Relaxed structures: P63/mmc Ti(0001) on Fm-3m NaI(100)

17 cells of Ti(0001) on 6 of NaI(100), with [7-5-20] along [01-3]; the film is strained by +1.4% and −4.7% in the plane and +0.8% along its normal. The learned potential PET-MAD placed the film on the substrate, for up to three pairs of terminations. DFT then relaxed up to 6 Å on each side of the interface, with the rest of the substrate held and the rest of the film rigid, and the same atoms of each slab alone.

The interface (I36Na36Ti85), relaxed in r2SCAN+rVV10:
157
Lattice="4.512 9.0239 0 -9.0239 9.0239 0 0 0 43.2" pbc="T T F"
I -4.506 4.511 7.551
I 0.006 4.511 7.551
I -9.018 9.023 7.551
I -4.506 9.023 7.551
I 0.006 9.023 7.551
I -4.506 13.535 7.551
Na -2.249 2.256 7.725
Na -6.761 6.768 7.725
Na -2.249 6.768 7.725
Na 2.263 6.768 7.725
Na -6.761 11.28 7.725
Na -2.249 11.28 7.725
I -2.253 2.257 10.827
Na -4.5 4.517 10.761
Na 0.012 4.517 10.761
I -6.765 6.769 10.827
I -2.253 6.769 10.827
I 2.259 6.769 10.827
Na -9.012 9.028 10.761
Na -4.5 9.028 10.761
Na 0.012 9.028 10.761
I -6.765 11.281 10.827
I -2.253 11.281 10.827
Na -4.5 13.54 10.761
I 0 0 13.984
Na -2.256 2.256 13.984
I -4.512 4.512 13.984
I 0 4.512 13.984
Na -6.768 6.768 13.984
Na -2.256 6.768 13.984
Na 2.256 6.768 13.984
I -4.512 9.024 13.984
I 0 9.024 13.984
Na -6.768 11.28 13.984
Na -2.256 11.28 13.984
I -4.512 13.536 13.984
Na 0 0 17.175
I -2.256 2.256 17.175
Na -4.512 4.512 17.175
Na 0 4.512 17.175
I -6.768 6.768 17.175
I -2.256 6.768 17.175
I 2.256 6.768 17.175
Na -4.512 9.024 17.175
Na 0 9.024 17.175
I -6.768 11.28 17.175
I -2.256 11.28 17.175
Na -4.512 13.536 17.175
Na 2.315 11.219 20.23
Na -6.795 11.311 20.237
I -0.071 9.026 20.346
I -0.043 4.59 20.353
Na -6.685 6.718 20.387
Na -2.305 6.778 20.396
Na 2.224 6.792 20.445
I -4.505 9.04 20.422
Na -2.289 11.316 20.421
I 0.029 13.481 20.426
I -4.485 13.592 20.443
I -4.442 17.93 20.357
I 2.445 10.977 23.216
I -6.833 11.473 23.223
Na -0.113 9.235 23.492
Na -0.203 4.429 23.626
Na -4.082 4.19 23.691
Na -8.746 8.91 23.667
Na -4.776 9.241 23.67
Na -4.679 13.735 23.743
I -2.428 7.023 23.775
I -1.881 15.411 23.771
I 1.867 6.92 23.927
I -2.299 11.339 24.029
Ti 2.203 10.407 26.132
Ti -6.682 11.738 26.129
Ti -4.478 6.61 26.264
Ti -1.832 13.496 26.337
Ti -1.622 5.958 26.449
Ti -2.593 8.744 26.392
Ti -2.986 16.147 26.429
Ti 1.388 5.34 26.489
Ti 3.324 7.637 26.502
Ti -0.596 10.784 26.523
Ti -3.86 11.382 26.537
Ti 0.347 8.24 26.585
Ti -0.54 3.418 26.726
Ti -5.532 9.263 26.746
Ti -8.516 9.748 26.737
Ti -3.421 3.946 26.775
Ti -4.876 13.916 26.785
Ti -2.965 6.994 28.61
Ti -2.074 11.816 28.608
Ti 1.202 3.767 28.739
Ti 0.043 6.44 28.667
Ti -5.835 7.458 28.72
Ti 1.966 8.648 28.678
Ti -3.109 14.388 28.721
Ti -0.871 1.704 28.79
Ti -4.832 4.9 28.759
Ti 2.836 6.029 28.802
Ti -1.082 9.095 28.75
Ti -3.825 9.626 28.766
Ti -6.892 10.223 28.842
Ti 0.879 11.167 28.766
Ti -5.073 12.204 28.82
Ti -4.175 16.989 28.808
Ti -1.81 4.424 28.894
Ti -0.529 3.419 31.122
Ti -3.449 3.95 31.122
Ti 1.329 5.542 31.122
Ti -1.591 6.073 31.122
Ti -4.51 6.604 31.122
Ti 3.187 7.665 31.122
Ti 0.267 8.196 31.122
Ti -2.652 8.727 31.122
Ti -5.572 9.258 31.122
Ti -8.491 9.789 31.122
Ti 2.125 10.319 31.122
Ti -0.794 10.85 31.122
Ti -3.714 11.381 31.122
Ti -6.633 11.912 31.122
Ti -1.856 13.504 31.122
Ti -4.776 14.035 31.122
Ti -2.918 16.159 31.122
Ti -0.772 1.714 33.492
Ti 1.085 3.838 33.492
Ti -1.834 4.369 33.492
Ti -4.754 4.899 33.492
Ti 2.943 5.961 33.492
Ti 0.024 6.492 33.492
Ti -2.896 7.023 33.492
Ti -5.815 7.553 33.492
Ti 1.882 8.615 33.492
Ti -1.038 9.146 33.492
Ti -3.957 9.677 33.492
Ti -6.877 10.207 33.492
Ti 0.82 11.269 33.492
Ti -2.099 11.8 33.492
Ti -5.019 12.331 33.492
Ti -3.161 14.454 33.492
Ti -4.223 17.108 33.492
Ti -0.537 3.39 35.686
Ti -3.457 3.921 35.686
Ti 1.321 5.513 35.686
Ti -1.599 6.044 35.686
Ti -4.518 6.575 35.686
Ti 3.179 7.636 35.686
Ti 0.259 8.167 35.686
Ti -2.661 8.698 35.686
Ti -5.58 9.229 35.686
Ti -8.5 9.76 35.686
Ti 2.117 10.29 35.686
Ti -0.803 10.821 35.686
Ti -3.722 11.352 35.686
Ti -6.642 11.883 35.686
Ti -1.864 13.475 35.686
Ti -4.784 14.006 35.686
Ti -2.926 16.13 35.686

The strained slab of P63/mmc Ti(0001) alone (Ti85), relaxed in r2SCAN+rVV10:
85
Lattice="4.512 9.0239 0 -9.0239 9.0239 0 0 0 22.4" pbc="T T F"
Ti -0.519 3.331 6.642
Ti -3.437 3.86 6.638
Ti 1.339 5.453 6.639
Ti -1.581 5.982 6.635
Ti -4.501 6.513 6.64
Ti 3.197 7.577 6.637
Ti 0.276 8.107 6.64
Ti -2.642 8.639 6.639
Ti -5.562 9.168 6.639
Ti -8.481 9.7 6.639
Ti 2.134 10.229 6.636
Ti -0.784 10.76 6.637
Ti -3.704 11.29 6.636
Ti -6.624 11.823 6.636
Ti -1.846 13.414 6.639
Ti -4.764 13.948 6.641
Ti -2.908 16.069 6.634
Ti -0.778 1.617 8.814
Ti 1.084 3.74 8.815
Ti -1.839 4.274 8.816
Ti -4.757 4.801 8.815
Ti 0.018 6.394 8.814
Ti -2.898 6.927 8.813
Ti -5.821 7.457 8.814
Ti 1.878 8.518 8.814
Ti -1.041 9.051 8.816
Ti -3.962 9.58 8.816
Ti -6.881 10.113 8.814
Ti 0.817 11.172 8.814
Ti -2.105 11.703 8.813
Ti -5.023 12.234 8.812
Ti -3.162 14.359 8.816
Ti -6.086 14.89 8.815
Ti -4.225 17.01 8.813
Ti -0.536 3.352 11.202
Ti -3.456 3.883 11.202
Ti 1.321 5.476 11.202
Ti -1.598 6.006 11.202
Ti -4.518 6.537 11.202
Ti 3.179 7.599 11.202
Ti 0.26 8.13 11.202
Ti -2.66 8.66 11.202
Ti -5.579 9.191 11.202
Ti -8.499 9.722 11.202
Ti 2.118 10.253 11.202
Ti -0.802 10.784 11.202
Ti -3.721 11.314 11.202
Ti -6.641 11.845 11.202
Ti -1.863 13.438 11.202
Ti -4.783 13.969 11.202
Ti -2.925 16.092 11.202
Ti -0.78 1.648 13.573
Ti 1.078 3.771 13.573
Ti -1.841 4.302 13.573
Ti -4.761 4.833 13.573
Ti 2.936 5.894 13.573
Ti 0.016 6.425 13.573
Ti -2.903 6.956 13.573
Ti -5.822 7.487 13.573
Ti 1.874 8.549 13.573
Ti -1.045 9.079 13.573
Ti -3.965 9.61 13.573
Ti -6.884 10.141 13.573
Ti 0.813 11.203 13.573
Ti -2.107 11.733 13.573
Ti -5.026 12.264 13.573
Ti -3.168 14.387 13.573
Ti -4.23 17.042 13.573
Ti -0.545 3.323 15.766
Ti -3.464 3.854 15.766
Ti 1.313 5.447 15.766
Ti -1.606 5.977 15.766
Ti -4.526 6.508 15.766
Ti 3.171 7.57 15.766
Ti 0.252 8.101 15.766
Ti -2.668 8.632 15.766
Ti -5.587 9.162 15.766
Ti -8.507 9.693 15.766
Ti 2.109 10.224 15.766
Ti -0.81 10.755 15.766
Ti -3.729 11.286 15.766
Ti -6.649 11.816 15.766
Ti -1.872 13.409 15.766
Ti -4.791 13.94 15.766
Ti -2.933 16.063 15.766
